Relaxed structures: P4/mmm MnPt(101) on P63mc AlN(11-20)

2 cells of MnPt(101) on 2 of AlN(11-20), with [1-1-1] along [1-100]; the film is strained by +4.4% and −1.9% in the plane and −1.4% along its normal. The learned potential PET-MAD placed the film on the substrate, for up to three pairs of terminations. DFT then relaxed up to 6 Å on each side of the interface, with the rest of the substrate held and the rest of the film rigid, and the same atoms of each slab alone.

The interface (48 Al, 24 Mn, 48 N and 24 Pt atoms), relaxed in r2SCAN+rVV10:
144
Lattice="0 5.3721 0 -9.9436 0 0 0 0 43.2" pbc="T T F"
N -6.837 0.896 6.543
N -1.865 0.896 6.543
N -9.321 4.478 6.544
N -4.349 4.478 6.544
Al -5.074 0.734 6.714
Al -0.103 0.734 6.714
Al -7.559 4.64 6.711
Al -2.587 4.64 6.711
Al -7.456 1.804 8.026
Al -2.484 1.804 8.026
Al -4.971 3.568 8.025
Al 0.001 3.568 8.025
N -9.352 1.79 8.063
N -4.381 1.79 8.063
N -6.867 3.582 8.062
N -1.895 3.582 8.062
N -6.881 0.905 9.619
Al -4.981 0.891 9.638
N -1.909 0.905 9.619
Al -0.009 0.891 9.638
N -9.366 4.468 9.618
Al -7.466 4.482 9.637
N -4.394 4.468 9.618
Al -2.494 4.482 9.637
N -9.361 1.79 11.171
Al -7.466 1.794 11.173
N -4.389 1.79 11.171
Al -2.494 1.794 11.173
N -6.876 3.582 11.171
Al -4.98 3.579 11.173
N -1.904 3.582 11.171
Al -0.009 3.579 11.173
N -6.878 0.895 12.72
Al -4.98 0.895 12.72
N -1.906 0.895 12.72
Al -0.008 0.895 12.72
N -9.364 4.477 12.72
Al -7.466 4.477 12.72
N -4.392 4.477 12.72
Al -2.494 4.477 12.72
N -9.364 1.791 14.271
Al -7.466 1.791 14.271
N -4.392 1.791 14.271
Al -2.494 1.791 14.271
N -6.878 3.581 14.271
Al -4.98 3.581 14.271
N -1.906 3.581 14.271
Al -0.008 3.581 14.271
N -6.878 0.895 15.821
Al -4.98 0.895 15.821
N -1.906 0.895 15.821
Al -0.008 0.895 15.821
N -9.364 4.477 15.821
Al -7.466 4.477 15.821
N -4.392 4.477 15.821
Al -2.494 4.477 15.821
N -9.364 1.791 17.372
Al -7.466 1.791 17.372
N -4.392 1.791 17.372
Al -2.494 1.791 17.372
N -6.878 3.581 17.372
Al -4.98 3.581 17.372
N -1.906 3.581 17.372
Al -0.008 3.581 17.372
N -6.878 0.889 18.921
Al -4.982 0.89 18.918
N -1.903 0.9 18.926
Al -0.005 0.903 18.935
N -9.364 4.482 18.923
Al -7.468 4.471 18.929
N -4.388 4.474 18.921
Al -2.49 4.482 18.925
N -9.364 1.809 20.484
Al -7.471 1.78 20.474
N -4.387 1.777 20.466
Al -2.489 1.806 20.471
N -6.873 3.566 20.475
Al -4.98 3.564 20.457
N -1.908 3.599 20.482
Al -0.009 3.599 20.484
N -6.87 0.847 22.004
Al -4.996 0.859 22.011
N -1.875 0.909 22.026
Al -7.466 4.448 22.048
N -9.339 4.519 22.016
N -4.38 4.475 22.008
Al -2.492 4.518 22.036
Al -9.932 0.926 22.064
N -4.322 1.815 23.417
Al -5.014 3.486 23.442
N -9.318 1.88 23.54
Al -2.507 1.897 23.467
N -6.839 3.48 23.512
N -1.84 3.597 23.48
Al -7.453 1.71 23.552
Al -9.935 3.649 23.554
Mn -9.336 1.84 25.548
Mn -6.864 3.499 25.531
Pt -4.283 1.909 25.644
Pt -1.778 3.221 25.686
Mn -1.81 0.509 25.829
Pt -6.833 0.715 25.767
Pt -9.303 4.604 25.79
Mn -4.336 4.671 25.841
Mn -8.326 0.473 27.944
Pt -0.853 1.814 27.907
Mn -5.818 1.859 27.882
Pt -8.296 3.124 27.891
Mn -3.354 3.151 27.879
Pt -5.867 4.508 27.946
Mn -0.889 4.478 27.943
Pt -3.377 0.479 27.96
Pt -9.867 0.343 30.133
Pt -7.355 1.669 30.134
Mn -2.39 1.69 30.146
Mn -9.845 3.025 30.132
Pt -4.874 3.013 30.137
Mn -7.382 4.347 30.142
Pt -2.414 4.37 30.137
Mn -4.903 0.331 30.155
Pt -6.421 0.211 32.353
Mn -1.45 0.211 32.353
Mn -8.907 1.554 32.353
Pt -3.936 1.554 32.353
Mn -6.421 2.897 32.353
Pt -1.45 2.897 32.353
Pt -8.907 4.24 32.353
Mn -3.936 4.24 32.353
Mn -7.976 0.043 34.556
Pt -3.004 0.043 34.556
Mn -5.49 1.386 34.556
Pt -0.518 1.386 34.556
Pt -7.976 2.729 34.556
Mn -3.004 2.729 34.556
Pt -5.49 4.072 34.556
Mn -0.518 4.072 34.556
Pt -7.044 1.219 36.759
Mn -2.072 1.219 36.759
Mn -9.53 2.562 36.759
Pt -4.558 2.562 36.759
Mn -7.044 3.905 36.759
Pt -2.072 3.905 36.759
Pt -9.53 5.248 36.759
Mn -4.558 5.248 36.759

The strained slab of P4/mmm MnPt(101) alone (24 Mn and 24 Pt atoms), relaxed in r2SCAN+rVV10:
48
Lattice="0 5.3721 0 -9.9436 0 0 0 0 25.6" pbc="T T F"
Mn -1.812 0.691 7.201
Mn -9.269 2.034 7.201
Mn -6.783 3.377 7.201
Mn -4.297 4.72 7.201
Pt -6.8 0.712 7.327
Pt -4.314 2.055 7.327
Pt -1.829 3.398 7.327
Pt -9.286 4.741 7.327
Mn -8.286 0.482 9.46
Pt -3.302 0.469 9.48
Mn -5.8 1.825 9.46
Pt -0.816 1.812 9.48
Pt -8.274 3.155 9.48
Mn -3.314 3.168 9.46
Pt -5.788 4.498 9.48
Mn -0.828 4.511 9.46
Pt -9.841 0.352 11.697
Mn -4.869 0.355 11.684
Pt -7.355 1.695 11.697
Mn -2.383 1.698 11.684
Mn -9.84 3.041 11.684
Pt -4.869 3.038 11.697
Mn -7.355 4.384 11.684
Pt -2.383 4.381 11.697
Pt -6.415 0.21 13.902
Mn -1.444 0.21 13.902
Mn -8.901 1.554 13.902
Pt -3.93 1.554 13.902
Mn -6.415 2.897 13.902
Pt -1.444 2.897 13.902
Pt -8.901 4.24 13.902
Mn -3.93 4.24 13.902
Mn -7.97 0.043 16.105
Pt -2.998 0.043 16.105
Mn -5.484 1.386 16.105
Pt -0.512 1.386 16.105
Pt -7.97 2.729 16.105
Mn -2.998 2.729 16.105
Pt -5.484 4.072 16.105
Mn -0.512 4.072 16.105
Pt -7.038 1.219 18.308
Mn -2.066 1.219 18.308
Mn -9.524 2.562 18.308
Pt -4.552 2.562 18.308
Mn -7.038 3.905 18.308
Pt -2.066 3.905 18.308
Pt -9.524 5.248 18.308
Mn -4.552 5.248 18.308
